Relaxed structures: amorphous SiO2/HfO2 with an oxide layer of 75% Y and 25% Ce

Each slab has the added oxide between SiO2 below and HfO2 above. Learned potentials melted, quenched and relaxed it. DFT then relaxed only its middle, for up to 12 steps.

A slab (Ce2Hf24O109Si24Y6), relaxed in r2SCAN:
165
Lattice="10.5 0 0 0 10.5 0 0 0 29" pbc="T T F"
O 8.038 7.598 5.165
O 9.515 9.741 5.188
O 1.297 8.131 5.251
O 1.598 0.231 5.415
O 1.614 5.299 5.368
O 8.597 4.931 5.551
O 6.602 9.758 5.644
O 2.584 2.646 5.665
Si 0.568 9.525 5.748
Si 8.099 9.102 5.795
O 4.185 0.449 6.126
Si 8.619 6.443 6.129
Si 1.216 6.733 6.091
Si 2.69 1.112 6.248
O 0.085 3.268 6.163
Si 1.607 3.85 6.173
O 10.165 6.702 6.531
Si 9.147 3.828 6.626
O 7.977 2.748 6.792
Si 5.559 10.349 6.784
O 2.138 6.81 7.426
O 8.351 9.051 7.407
O 0.426 9.484 7.375
O 6.371 1.012 7.531
O 7.773 6.522 7.502
O 2.039 4.202 7.691
O 2.243 1.185 7.817
O 9.152 0.88 7.992
Si 7.746 1.691 7.988
O 5.19 9.317 8.016
O 9.245 4.48 8.135
Si 9.56 9.828 8.162
Si 2.451 5.575 8.439
Si 8.066 5.465 8.682
O 4.051 5.562 8.685
O 6.657 4.666 8.762
Si 2.613 1.287 9.424
O 7.536 2.1 9.527
Si 5.398 5.359 9.543
O 3.974 0.479 9.576
O 9.737 9.251 9.63
Si 4.958 9.73 9.595
O 1.525 5.754 9.737
O 6.039 6.82 9.953
O 2.971 2.737 10.068
O 8.478 6.138 10.095
O 6.307 10.342 10.293
O 1.501 0.587 10.427
O 4.328 8.629 10.613
Si 7.215 1.099 10.748
O 4.946 4.4 10.764
Si 7.329 6.906 10.985
Si 9.21 9.426 11.122
O 8.561 0.397 11.348
Si 3.674 3.541 11.326
Si 1.64 5.814 11.34
O 8.073 8.322 11.426
O 2.326 7.223 11.711
O 2.526 4.577 11.836
O 6.711 2.101 11.906
Si 1.398 0.02 11.963
Si 3.511 8.288 11.988
O 8.636 4.074 12.077
O 0.216 5.718 12.076
O 0.036 9.504 12.091
O 6.754 6.285 12.307
O 2.739 9.688 12.381
O 4.141 2.748 12.632
Si 7.663 3.008 12.846
Si 9.532 5.121 12.99
O 1.11 1.058 13.149
O 4.345 7.745 13.264
O 8.452 1.94 13.826
O 8.886 6.405 13.786
O 6.88 3.964 13.921
O 10.008 4.122 14.189
Y 6.322 7.001 14.228
Y 9.954 0.355 14.321
O 2.978 4.896 14.641
Ce 4.665 3.499 14.661
O 3.121 2.174 15.23
Y 1.378 3.611 15.19
Y 3.164 7.009 15.293
O 2.136 8.918 15.399
O 10.017 8.945 15.425
Y 3.466 0.011 15.469
Hf 9.242 7.129 15.642
Ce 8.338 3.369 15.689
O 7.448 8.236 15.687
O 4.818 8.611 15.745
O 6.272 2.24 15.773
O 5.197 5.793 15.757
O 0.006 1.778 15.902
O 0.474 5.901 15.943
O 7.893 5.514 16.264
Hf 6.131 9.005 17.142
Y 0.931 8.927 17.221
O 4.75 0.274 17.293
O 2.166 0.364 17.422
O 4.717 3.599 17.426
O 7.297 0.234 17.524
O 1.906 3.724 17.518
O 9.936 3.724 17.52
Hf 6.052 5.282 17.523
O 2.278 7.002 17.505
O 7.272 3.544 17.712
Hf 5.923 1.891 17.802
O 9.783 7.381 17.761
Hf 0.614 1.815 17.936
Hf 0.674 5.48 17.92
O 6.629 7.211 17.977
O 10.148 10.467 18.109
O 4.581 8.81 18.802
O 4.504 5.573 18.918
Hf 3.413 0.129 19.018
Hf 3.357 3.692 18.994
Hf 8.503 0.288 19.146
Hf 8.318 7.042 19.14
Hf 8.659 3.724 19.19
Hf 3.376 7.24 19.174
O 4.465 1.899 19.279
O 9.728 2.013 19.405
O 9.74 5.457 19.385
O 1.977 1.938 19.528
O 2.066 8.944 19.535
O 7.196 1.894 19.58
O 7.217 5.328 19.56
O 2.011 5.403 19.578
O 7.692 8.945 19.584
O 3.186 0.169 21.234
O 8.436 0.169 21.238
O 3.183 3.669 21.236
O 8.435 3.669 21.24
O 3.186 7.169 21.233
O 8.438 7.168 21.239
O 0.657 0.169 21.427
O 5.908 0.169 21.431
O 0.656 3.67 21.431
O 5.906 3.667 21.43
O 0.657 7.17 21.43
O 5.91 7.168 21.43
Hf 1.772 1.92 21.718
Hf 7.023 1.919 21.723
Hf 1.771 5.42 21.717
Hf 7.022 5.417 21.721
Hf 1.773 8.919 21.715
Hf 7.024 8.918 21.72
Hf 4.436 0.167 22.82
Hf 9.689 0.168 22.822
Hf 4.435 3.666 22.821
Hf 9.686 3.668 22.825
Hf 4.436 7.168 22.818
Hf 9.687 7.169 22.823
O 0.334 1.917 23.244
O 3.14 1.921 23.193
O 5.583 1.918 23.248
O 8.392 1.921 23.198
O 0.333 5.419 23.245
O 3.139 5.423 23.192
O 5.581 5.417 23.243
O 8.39 5.42 23.197
O 0.334 8.919 23.243
O 3.141 8.922 23.19
O 5.583 8.917 23.243
O 8.392 8.921 23.196

A slab (Ce2Hf24O109Si24Y6), relaxed in r2SCAN:
165
Lattice="10.5 0 0 0 10.5 0 0 0 29" pbc="T T F"
O 3.55 8.438 5.017
O 6.117 7.909 5.079
O 8.722 7.001 5.25
O 0.806 8.001 5.211
O 2.307 5.9 5.458
Si 2.321 7.546 5.639
O 5.354 0.035 5.676
O 6.654 5.325 5.719
Si 4.986 8.916 5.704
Si 7.18 6.887 5.809
O 6.625 2.439 6.081
Si 10.06 7.42 6.116
O 7.717 10.283 6.545
Si 6.469 0.862 6.601
O 0.992 3.598 6.652
Si 6.401 3.985 6.662
Si 1.484 5.181 6.707
O 0.138 6.085 6.876
O 4.889 4.062 7.231
O 9.618 8.591 7.167
O 7.299 7.582 7.295
O 2.421 7.739 7.254
O 4.834 8.659 7.31
Si 8.091 9.01 7.532
O 7.447 4.266 7.861
O 2.571 5.163 7.933
Si 1.266 2.675 7.987
O 0.709 1.144 8.1
Si 3.432 8.661 8.104
O 2.777 10.134 8.097
O 6.251 1.048 8.226
O 2.889 2.609 8.178
Si 3.678 4.028 8.298
O 7.683 9.443 9.027
Si 1.512 0.048 9.064
O 0.816 3.622 9.211
Si 7.559 4.632 9.446
Si 6.642 0.106 9.489
O 3.641 8.059 9.596
O 0.801 9.227 9.642
O 9.118 4.967 9.706
O 4.147 4.536 9.756
O 6.606 5.893 9.854
O 5.252 10.063 10.099
Si 10.207 3.909 10.313
O 2.104 0.813 10.42
O 9.534 2.437 10.497
O 7.164 3.443 10.506
O 7.397 0.859 10.661
Si 4.484 8.832 10.76
Si 8.065 2.229 11.145
Si 3.599 4.993 11.207
Y 1.068 7.928 11.339
Si 6.197 6.345 11.352
O 5.55 7.834 11.414
O 2.53 6.162 11.524
O 0.267 4.529 11.665
O 3.018 3.607 11.837
O 3.319 9.359 11.788
Si 2.31 0.199 11.91
O 4.997 5.427 12.025
O 7.486 6.234 12.282
O 0.969 9.999 12.514
O 10.014 7.186 12.623
O 8.354 2.047 12.713
O 5.247 2.269 12.83
O 2.812 1.295 12.976
Si 3.744 2.675 13.027
Si 8.521 7.066 13.232
Ce 1.273 4.614 13.544
O 7.83 8.485 13.56
Y 10.151 0.915 13.822
O 0.513 2.914 13.988
O 3.397 3.707 14.244
Y 6.862 2.071 14.278
O 8.506 6.125 14.609
Y 4.871 5.719 14.688
O 6.329 4.174 14.773
O 2.715 6.179 15.049
O 8.377 0.387 15.059
O 5.785 0.29 15.297
Hf 7.312 9.174 15.365
O 5.625 7.91 15.452
O 0.279 5.995 15.691
O 0.431 0.576 15.812
O 8.388 2.957 15.762
Si 9.288 6.652 15.953
O 9.167 8.235 15.975
Si 1.775 6.233 16.349
Hf 7.142 4.301 16.556
O 5.599 5.729 16.731
Y 1.94 9.902 16.688
Hf 5.048 0.91 16.995
Y 9.202 1.356 17.01
O 3.09 1.556 17.134
O 5.786 2.89 17.214
O 1.775 7.629 17.173
O 8.595 5.915 17.27
O 1.994 5.144 17.544
Hf 5.426 7.643 17.495
O 7.087 8.788 17.474
O 4.102 9.558 17.492
O 6.993 0.807 17.825
O 8.283 3.125 18.367
O 3.894 6.777 18.703
O 1.593 10.024 18.735
O 0.562 2.474 18.8
O 9.335 10.294 18.78
Ce 2.766 2.822 18.878
O 6.543 6.542 19.046
O 4.84 1.2 19.151
Hf 6.444 2.503 19.198
Hf 1.765 6.465 19.16
O 10.477 7.616 19.276
Hf 7.254 9.843 19.265
Hf 8.649 6.45 19.41
O 10.43 5.19 19.495
O 5.139 3.985 19.563
O 5.439 9 19.603
Hf 3.638 9.929 19.618
Hf 9.662 3.434 19.786
Hf 0.122 9.454 19.917
Hf 4.955 5.85 20.027
O 2.682 4.907 20.19
O 8.165 8.264 20.241
O 2.618 1.162 20.29
O 7.577 1.195 20.289
O 7.971 4.714 20.286
O 2.432 8.242 20.273
O 3.982 2.961 21.86
O 9.231 2.959 21.859
O 3.983 6.45 21.859
O 9.231 6.456 21.858
O 3.985 9.951 21.854
O 9.238 9.953 21.858
O 1.452 2.954 22.049
O 1.453 6.453 22.05
O 6.708 9.952 22.047
O 6.703 2.956 22.053
O 6.704 6.454 22.055
O 1.457 9.954 22.057
Hf 2.569 1.205 22.339
Hf 7.821 1.206 22.335
Hf 2.572 4.705 22.341
Hf 7.821 4.705 22.341
Hf 2.572 8.203 22.337
Hf 7.824 8.203 22.34
Hf 5.234 2.954 23.446
Hf 10.483 2.954 23.444
Hf 5.234 6.452 23.447
Hf 10.485 6.453 23.444
Hf 5.237 9.951 23.439
Hf 10.484 9.953 23.446
O 3.938 1.206 23.81
O 9.185 1.208 23.811
O 3.939 4.711 23.82
O 9.19 4.711 23.817
O 3.941 8.204 23.809
O 9.191 8.206 23.816
O 1.128 1.205 23.868
O 6.379 1.201 23.86
O 1.132 4.701 23.867
O 6.383 4.7 23.871
O 1.134 8.201 23.867
O 6.384 8.205 23.867

A slab (Ce2Hf24O109Si24Y6), relaxed in r2SCAN:
165
Lattice="10.5 0 0 0 10.5 0 0 0 29" pbc="T T F"
O 10.174 3.996 5.133
O 0.719 6.55 5.201
O 10.313 9.225 5.294
O 7.575 3.194 5.435
O 9.475 1.37 5.525
O 2.319 4.42 5.512
O 6.128 1.006 5.611
Si 9.132 2.937 5.842
O 4.923 3.544 5.786
Si 0.816 5 5.766
Si 0.765 8.012 5.905
O 2.261 8.677 5.965
Si 6.217 2.586 6.112
O 4.152 6.164 6.054
Si 10.264 0.127 6.178
O 5.412 8.695 6.188
Si 3.755 4.588 6.285
O 3.888 0.28 6.365
O 1.303 0.606 6.394
Si 5.433 10.312 6.506
Si 2.505 10.096 6.767
Si 4.936 7.294 6.931
O 9.269 3.171 7.446
O 0.504 5.069 7.364
O 6.242 6.45 7.378
O 0.287 7.834 7.449
O 9.679 10.195 7.641
O 6.409 2.52 7.738
O 3.454 4.271 7.848
O 8.171 8.088 7.799
O 6.099 10.469 7.988
Si 9.75 4.507 8.231
O 4.032 7.667 8.235
Si 9.619 8.668 8.199
O 8.523 5.543 8.357
Si 7.463 6.754 8.37
O 2.544 9.824 8.359
Si 6.594 1.3 8.799
O 2.024 2.587 9.057
O 8.04 0.81 9.319
Si 2.956 3.906 9.325
Si 3.185 8.618 9.258
O 10.199 3.731 9.573
O 9.609 9.045 9.764
O 0.043 1.036 9.886
Si 0.675 2.482 9.943
O 6.975 6.877 9.898
O 1.841 8.082 10.011
Si 9.229 0.116 10.126
O 5.988 1.896 10.196
O 2.074 4.961 10.247
O 4.194 3.648 10.271
O 4.23 8.899 10.49
Si 5.476 3.174 11.102
O 6.473 4.51 11.107
Si 6.705 6.108 11.304
O 1.218 2.822 11.47
Si 1.404 8.301 11.568
O 8.942 0.018 11.703
Si 1.368 4.484 11.667
O 10.32 4.979 11.709
O 0.056 7.479 11.841
O 5.368 6.859 11.896
Si 4.356 8.152 11.955
O 1.023 9.82 12.056
O 8.053 6.334 12.246
O 2.769 7.804 12.373
Si 9.702 6.257 12.456
O 5.094 2.803 12.617
Si 10.129 10.379 12.822
O 2.097 4.594 13.067
O 4.8 9.13 13.15
O 10.377 1.36 13.417
Y 1.919 2.134 13.683
O 10.029 6.095 14.012
O 9.65 9.356 13.963
O 7.277 1.39 14.515
O 2.035 0.059 14.717
Hf 3.695 9.465 14.796
Ce 5.552 2.861 14.873
O 7.317 4.068 14.892
O 0.823 3.191 15.015
O 6.987 7.958 14.958
Y 9.22 2.528 15.116
Ce 7.468 9.866 15.05
O 4.486 0.911 15.181
Y 1.347 5.212 15.216
Y 8.163 6.11 15.239
O 3.6 4.049 15.544
O 2.544 7.897 15.625
Y 0.52 9.221 15.798
O 9.246 0.511 16.04
O 9.522 7.633 16.225
O 9.661 4.773 16.303
O 4.561 9.245 16.618
O 5.062 2.682 17.298
Y 3.667 0.818 17.384
O 2.06 5.86 17.38
O 4.704 6.05 17.464
Hf 3.43 7.711 17.512
O 7.648 2.498 17.639
O 2.366 2.592 17.627
Hf 3.69 4.196 17.612
O 2.161 9.516 17.584
O 7.495 9.57 17.636
O 10.107 2.475 17.669
O 7.676 6.056 17.658
O 10.068 9.542 17.903
Hf 8.869 4.158 17.991
Hf 8.8 7.905 18.02
Hf 8.967 0.809 18.076
O 5.138 0.701 18.978
O 5.007 7.967 18.974
Hf 6.205 2.541 19.089
Hf 6.116 6.066 19.057
Hf 1.077 2.524 19.151
O 5.091 4.28 19.235
Hf 1.174 5.957 19.229
O 10.317 7.431 19.194
Hf 6.216 9.545 19.225
Hf 1.087 9.611 19.25
O 10.373 4.401 19.269
O 10.389 0.829 19.533
O 2.405 7.714 19.508
O 2.363 0.757 19.616
O 2.418 4.281 19.612
O 7.554 4.284 19.618
O 7.598 0.783 19.664
O 7.487 7.772 19.666
O 1.203 2.528 21.29
O 6.454 2.53 21.294
O 1.195 6.014 21.292
O 6.445 6.014 21.294
O 1.202 9.518 21.291
O 6.454 9.518 21.292
O 3.729 2.523 21.487
O 8.978 2.52 21.484
O 3.721 6.022 21.493
O 8.971 6.017 21.489
O 3.724 9.519 21.488
O 8.978 9.515 21.481
Hf 2.613 0.773 21.776
Hf 7.864 0.767 21.774
Hf 2.607 4.271 21.779
Hf 7.854 4.267 21.78
Hf 2.608 7.77 21.78
Hf 7.859 7.766 21.777
Hf 5.196 2.523 22.877
Hf 10.445 2.519 22.872
Hf 5.191 6.02 22.88
Hf 10.44 6.015 22.876
Hf 5.194 9.52 22.874
Hf 10.444 9.515 22.872
O 1.236 0.771 23.241
O 6.487 0.772 23.241
O 1.232 7.768 23.247
O 6.484 7.768 23.245
O 4.047 0.771 23.302
O 9.297 0.765 23.299
O 1.232 4.269 23.25
O 4.04 4.271 23.308
O 6.481 4.271 23.255
O 9.29 4.266 23.306
O 4.043 7.774 23.309
O 9.293 7.768 23.304

A slab (Ce2Hf24O109Si24Y6), relaxed in r2SCAN:
165
Lattice="10.5 0 0 0 10.5 0 0 0 29" pbc="T T F"
O 3.506 0.895 5.033
O 6.03 0.002 5.161
O 0.724 1.404 5.184
O 8.492 1.073 5.261
O 3.828 8.836 5.472
Si 4.524 10.298 5.697
Si 2.151 1.126 5.916
Si 9.848 1.529 6.041
O 1.508 7.546 6.034
Si 7.138 0.727 6.106
O 4.62 3.964 6.146
O 7.426 4.479 6.09
O 1.972 4.996 6.242
O 9.909 5.659 6.324
O 9.697 3.078 6.447
Si 2.565 8.672 6.517
O 1.912 10.171 6.638
O 6.497 2.115 6.677
Si 6.124 3.7 6.749
Si 0.924 6.165 6.708
O 2.488 2.455 6.812
Si 3.104 3.962 6.813
Si 8.919 4.444 6.795
O 4.598 0.019 7.335
O 7.571 10.186 7.29
O 9.974 0.565 7.354
O 3.237 8.404 7.991
Si 8.942 10.105 8.172
O 6.092 4.233 8.292
O 3.309 4.565 8.278
O 0.801 6.593 8.277
O 8.658 4.427 8.414
O 9.435 8.549 8.407
Si 4.135 9.627 8.619
Si 7.31 4.935 9.12
O 7.465 6.582 9.088
O 2.995 0.093 9.266
O 8.675 0.245 9.638
Si 8.717 7.535 9.558
O 5.163 9.224 9.761
Si 3.25 4.567 9.895
Si 0.914 6.642 9.892
O 9.806 6.516 10.221
O 3.111 3.07 10.384
O 1.99 5.511 10.359
O 7.138 4.321 10.597
O 4.579 5.177 10.683
O 1.362 7.959 10.748
O 8.16 8.479 10.777
Ce 2.444 1.17 10.9
Si 8.113 10.116 11.028
O 6.62 0.032 11.405
Si 5.249 9.643 11.387
O 0.473 1.78 11.56
Si 5.888 4.575 11.596
O 4.026 0.089 11.891
O 5.32 8.321 12.238
O 9.024 0.089 12.264
Si 1.042 8.316 12.367
O 1.162 10.014 12.431
O 5.48 3.264 12.474
O 6.247 5.811 12.528
Si 10.463 0.693 12.623
Y 4.018 6.669 12.67
O 10.076 7.946 12.789
O 2.3 7.841 13.245
O 3.432 4.623 13.326
Y 8.168 6.964 13.253
Si 4.409 3.456 13.736
O 0.244 1.122 14.145
O 9.625 5.568 14.176
O 3.853 2.025 14.25
O 7.436 8.682 14.608
Ce 2.502 0.298 14.683
O 7.051 6.115 15.007
O 4.441 6.611 14.951
O 5.36 3.992 15.083
O 7.879 0.998 15.172
Si 5.626 5.598 15.479
Si 7.323 10.007 15.525
Si 10.363 5.486 15.574
O 0.996 6.646 15.829
O 2.489 9.111 15.883
Y 10.051 1.978 16.119
O 0.577 4.103 16.129
Hf 2.844 7.062 16.172
O 5.815 10.288 16.225
O 1.605 1.021 16.349
Y 6.491 2.226 16.321
O 8.339 3.222 16.697
O 9.213 5.806 16.745
Y 7.719 7.326 16.695
O 8.354 9.503 16.714
O 3.127 5.22 16.995
O 5.761 5.772 17.1
Y 1.529 9.86 17.917
O 3.189 7.92 18.049
O 10.081 0.604 18.095
Hf 1.61 4.284 18.16
O 3.486 0.3 18.273
O 6.9 0.818 18.256
O 3.279 3 18.28
O 10.388 3.043 18.293
O 6.361 3.429 18.27
Hf 8.815 4.421 18.271
O 6.714 8.501 18.392
O 10.114 8.462 18.358
Hf 4.63 4.628 18.509
Hf 5.261 10.052 18.458
Hf 8.575 9.96 18.681
O 0.119 5.515 18.926
O 8.117 6.25 19.114
O 2.779 5.445 19.374
O 5.149 6.161 19.736
O 1.51 0.675 19.833
Hf 10.148 7.221 19.836
Hf 3.245 1.769 19.872
Hf 10.386 1.835 19.913
Hf 6.748 2.2 19.864
Hf 3.308 7.237 19.918
O 5.14 0.921 20.012
Hf 6.699 7.326 20.017
O 8.518 0.981 20.13
O 8.445 3.544 20.166
O 4.948 8.688 20.222
O 1.525 3.209 20.26
O 4.928 3.433 20.312
O 1.469 8.078 20.276
O 8.49 8.566 20.334
O 3.235 5.173 21.896
O 6.739 5.172 21.892
O 10.25 5.172 21.896
O 3.243 10.421 21.904
O 6.747 10.422 21.905
O 10.248 10.423 21.9
O 3.246 2.645 22.096
O 6.751 2.647 22.094
O 10.249 2.646 22.098
O 3.242 7.896 22.097
O 6.744 7.896 22.088
O 10.243 7.897 22.091
Hf 1.497 3.763 22.384
Hf 4.996 3.762 22.378
Hf 8.5 3.761 22.381
Hf 1.492 9.014 22.384
Hf 4.994 9.014 22.388
Hf 8.495 9.014 22.384
Hf 3.248 1.176 23.487
Hf 6.749 1.179 23.487
Hf 10.249 1.175 23.488
Hf 3.24 6.424 23.481
Hf 6.742 6.426 23.477
Hf 10.243 6.428 23.481
O 4.99 5.133 23.847
O 8.493 5.135 23.848
O 1.499 2.325 23.915
O 5 2.326 23.907
O 8.498 2.326 23.914
O 1.493 5.134 23.858
O 1.489 7.576 23.911
O 4.995 7.573 23.909
O 8.49 7.576 23.908
O 1.495 10.383 23.859
O 4.997 10.383 23.861
O 8.502 10.383 23.857

A slab (Ce2Hf24O109Si24Y6), relaxed in r2SCAN:
165
Lattice="10.5 0 0 0 10.5 0 0 0 29" pbc="T T F"
O 4.682 3.587 5.224
O 3.889 1.062 5.309
O 7.399 4.626 5.336
O 5.248 6.187 5.302
O 4.439 8.883 5.399
O 0.279 1.008 5.741
O 2.062 2.992 5.661
Si 5.783 4.693 5.72
Si 3.622 2.554 5.947
O 9.86 3.636 5.912
O 8.658 9.953 5.997
O 9.553 6.292 6.071
Si 5.192 7.603 6.097
Si 4.602 10.347 6.106
Si 0.587 2.57 6.233
Si 8.778 4.847 6.237
O 6.201 0.14 6.273
O 6.732 8.081 6.374
O 0.325 8.695 6.508
Si 10.162 10.208 6.538
Si 7.301 9.563 6.776
Si 10.303 7.266 7.162
O 5.727 4.439 7.312
O 4.367 7.405 7.467
O 3.867 2.398 7.567
O 4.069 10.345 7.651
O 0.714 2.523 7.849
O 8.222 4.952 7.784
O 1.017 6.368 7.778
O 10.142 0.188 8.092
O 9.318 7.638 8.406
O 7.586 9.566 8.379
Si 6.739 4.906 8.47
Si 4.22 1.172 8.593
Si 10.347 1.604 8.86
Si 4.479 6.776 8.94
O 8.852 2.207 8.985
O 5.876 6.038 9.195
O 3.151 5.977 9.324
O 5.599 1.335 9.373
Si 1.575 6.474 9.378
Si 8.443 8.578 9.382
O 3.059 1.165 9.7
O 6.973 3.859 9.708
O 4.676 8.178 9.758
O 1.703 8.082 9.908
O 0.505 1.525 10.295
Si 8.091 2.839 10.255
O 7.567 7.529 10.282
O 0.797 5.609 10.457
O 9.241 9.4 10.56
Si 2.016 1.409 10.901
Si 5.742 1.248 11.003
O 7.368 1.576 11.115
Si 4.837 8.699 11.23
O 9.139 3.332 11.36
Si 1.867 8.818 11.358
O 5.431 10.182 11.396
O 1.941 10.428 11.585
O 2.204 2.743 11.769
Si 7.32 7.159 11.845
O 4.895 2.184 11.944
O 3.382 8.448 11.967
Si 9.561 9.02 12.142
Y 0.537 4.33 12.227
O 5.818 7.775 12.157
O 0.574 8.366 12.238
O 7.225 5.61 12.323
O 8.534 7.856 12.649
Y 8.776 1.811 13.021
O 9.453 10.225 13.177
O 0.218 2.414 13.542
O 7.321 3.182 13.641
Ce 3.833 3.317 13.579
Si 7.755 4.744 13.677
O 1.994 4.816 13.781
O 9.414 4.876 13.844
O 4.731 5.455 14.067
Ce 4.457 7.755 14.271
O 2.223 7.748 14.6
O 2.519 1.97 14.93
Si 0.918 2.173 14.975
O 6.167 8.199 15.087
O 5.064 2.954 15.17
O 7.338 5.251 15.232
Y 0.592 9.255 15.402
Hf 2.132 5.863 15.511
O 0.155 0.938 15.724
O 0.467 3.399 16.012
Hf 9.365 4.806 15.988
Hf 5.254 4.924 16.005
O 0.248 6.185 15.956
O 3.971 6.798 16.141
O 3.299 4.35 16.262
O 9.409 8.506 16.338
Y 7.321 7.725 16.999
Y 3.746 2.325 17.152
O 1.733 8.99 17.327
O 8.696 3.371 17.396
O 5.782 3.567 17.542
O 8.763 5.948 17.601
O 5.475 0.964 17.715
O 8.784 0.855 17.8
O 1.878 1.279 17.765
Hf 10.494 2.017 17.762
O 5.559 6.053 17.771
O 2.04 6.23 17.871
Y 0.029 7.465 18.02
O 5.479 8.675 17.957
Hf 7.136 2.08 18.145
Hf 3.863 7.391 18.151
O 0.331 3.714 18.843
O 8.201 8.485 18.768
O 3.566 3.709 19.008
Hf 1.888 10.197 19.133
Hf 5.502 4.723 19.317
Hf 1.955 4.839 19.327
Hf 8.815 4.817 19.317
Hf 5.197 10.174 19.285
O 3.463 8.901 19.417
Hf 8.997 10.074 19.403
O 0.241 9.043 19.498
O 7.221 3.413 19.632
O 0.134 1.051 19.675
O 7.086 0.672 19.755
O 3.644 0.869 19.766
O 7.178 5.944 19.826
O 0.039 6.036 19.804
O 3.808 6.145 19.786
O 1.899 4.936 21.433
O 5.397 4.936 21.433
O 8.893 4.938 21.436
O 1.908 10.186 21.429
O 5.409 10.185 21.434
O 8.904 10.188 21.43
O 1.901 2.215 21.623
O 5.402 2.214 21.63
O 8.901 2.218 21.627
O 1.902 7.465 21.627
O 5.404 7.465 21.629
O 8.903 7.465 21.628
Hf 0.151 1.103 21.909
Hf 3.651 1.101 21.913
Hf 7.152 1.101 21.916
Hf 0.151 6.352 21.916
Hf 3.652 6.352 21.914
Hf 7.151 6.35 21.917
Hf 1.899 3.687 23.016
Hf 5.398 3.689 23.018
Hf 8.898 3.688 23.02
Hf 1.905 8.939 23.015
Hf 5.406 8.938 23.02
Hf 8.905 8.938 23.017
O 0.151 2.54 23.44
O 3.646 2.543 23.439
O 7.15 2.541 23.444
O 0.144 4.983 23.39
O 3.647 4.986 23.39
O 7.142 4.983 23.393
O 0.155 7.792 23.443
O 3.654 7.795 23.439
O 7.156 7.791 23.444
O 0.154 10.234 23.382
O 3.656 10.237 23.39
O 7.157 10.235 23.392

A slab (Ce2Hf24O109Si24Y6), relaxed in r2SCAN:
165
Lattice="10.5 0 0 0 10.5 0 0 0 29" pbc="T T F"
O 6.951 3.549 5.032
O 6.337 0.711 5.102
O 4.456 2.57 5.403
O 8.089 6.135 5.358
O 9.718 8.455 5.415
Si 6.037 2.273 5.544
O 7.079 8.586 5.584
O 1.895 8.942 5.566
O 0.237 0.528 5.709
O 2.039 2.406 6.039
Si 7.242 4.876 6.005
Si 8.378 7.651 5.95
Si 0.393 9.435 6.008
Si 6.135 9.835 6.024
O 3.613 6.975 6.094
O 4.548 9.423 6.074
O 5.799 5.492 6.398
Si 3.227 8.515 6.421
O 9.952 2.892 6.53
Si 0.662 1.818 6.615
Si 3.451 2.865 6.659
O 3.433 4.455 6.941
Si 4.321 5.8 6.964
O 6.229 2.314 7.141
O 8.01 4.345 7.349
O 8.595 7.397 7.537
O 6.647 10.227 7.521
O 0.296 9.447 7.621
Si 8.977 3.139 7.813
O 2.76 8.645 7.995
Si 6.831 1.205 8.142
O 3.767 2.085 8.076
O 0.946 1.65 8.226
O 8.358 1.677 8.244
O 4.397 6.359 8.461
Si 1.286 8.733 8.683
O 0.512 7.299 8.86
Si 9.363 7.466 8.987
O 9.834 3.456 9.152
Si 4.708 2.51 9.364
O 5.239 4.06 9.352
O 5.977 1.476 9.498
Si 0.24 2.168 9.591
O 9.137 8.929 9.706
Si 4.389 5.414 9.794
O 8.754 6.308 9.944
O 9.883 0.977 10.237
O 1.557 9.331 10.153
O 2.947 4.779 10.274
O 3.879 2.358 10.736
O 1.308 2.657 10.676
Si 9.244 10.114 10.811
O 4.949 6.333 10.95
Si 2.684 3.419 11.13
Si 8.515 6.306 11.56
O 7.851 10.303 11.553
Si 1.396 9.348 11.762
O 7.168 7.186 11.904
O 10.324 9.751 12.026
O 8.353 4.792 12.162
Si 5.561 6.973 12.324
O 2.32 0.029 12.37
O 9.602 7.138 12.365
O 1.767 8.038 12.63
O 2.526 3.47 12.706
O 5.016 8.433 12.712
Y 7.086 1.343 12.887
O 9.618 2.586 12.912
Ce 1.264 1.843 13.414
Si 8.845 3.89 13.447
O 5.514 5.905 13.488
Ce 8.45 8.586 13.641
Y 3.84 9.805 13.845
O 5.443 0.795 14.127
O 7.488 3.213 14.153
Si 1.436 7.728 14.232
O 8.255 0.275 14.26
O 1.555 6.167 14.54
O 9.331 4.858 14.681
O 10.446 8.261 14.712
O 2.851 1.388 14.884
O 0.707 3.08 14.991
Y 6.829 5.381 15.045
O 7.572 7.471 15.002
O 2.404 8.702 15.104
O 5.046 4.15 15.603
O 0.399 0.72 15.675
Hf 0.674 4.926 15.791
Y 8.838 1.55 15.857
Y 4.908 1.985 15.881
O 2.618 3.971 16.413
Hf 1.661 2.064 16.63
Y 0.223 9.266 16.647
Si 4.046 4.712 16.762
O 3.752 6.286 16.903
O 8.785 10.255 17.027
O 6.838 1.872 17.181
O 7.123 5.306 17.264
O 0.164 3.46 17.438
O 3.455 1.422 17.475
O 0.763 6.01 17.461
O 4.871 4.123 18.086
O 6.661 8.556 18.225
O 1.053 1.037 18.3
O 1.506 8.575 18.304
Hf 2.529 6.795 18.426
O 9.409 7.781 18.423
Hf 7.209 3.556 18.531
Hf 7.742 6.75 18.531
Hf 7.587 10.495 18.633
O 8.497 1.969 19.073
O 2.427 4.858 19.092
O 8.757 4.909 19.138
Hf 0.313 4.723 19.177
O 3.954 9.716 19.298
Hf 2.917 0.851 19.351
O 4.075 6.765 19.698
O 9.208 10.053 19.744
Hf 5.33 8.421 19.832
Hf 0.142 8.505 19.82
Hf 10.245 1.352 19.859
Hf 4.221 4.374 20.012
O 3.525 2.583 20.08
O 0.735 3.065 20.242
O 6.239 3.472 20.174
O 0.958 6.661 20.159
O 6.723 6.774 20.217
O 6.498 10.101 20.289
O 1.25 10.275 20.354
O 5.146 1.382 21.935
O 10.397 1.382 21.928
O 5.147 4.882 21.936
O 10.397 4.883 21.93
O 5.148 8.381 21.935
O 10.398 8.382 21.93
O 2.425 1.377 22.13
O 7.673 1.377 22.131
O 2.425 4.878 22.129
O 7.673 4.878 22.13
O 2.426 8.377 22.127
O 7.675 8.376 22.131
Hf 1.312 3.127 22.413
Hf 6.561 3.128 22.419
Hf 1.312 6.627 22.413
Hf 6.561 6.627 22.419
Hf 1.313 10.127 22.414
Hf 6.562 10.126 22.42
Hf 3.897 1.376 23.52
Hf 9.15 1.377 23.514
Hf 3.897 4.877 23.519
Hf 9.149 4.877 23.515
Hf 3.897 8.376 23.518
Hf 9.15 8.375 23.517
O 2.752 3.128 23.941
O 5.193 3.129 23.893
O 8.004 3.128 23.941
O 10.444 3.128 23.886
O 2.751 6.627 23.94
O 5.193 6.63 23.893
O 8.004 6.626 23.944
O 10.445 6.63 23.887
O 2.752 10.127 23.942
O 5.193 10.129 23.892
O 8.005 10.127 23.942
O 10.444 10.131 23.887
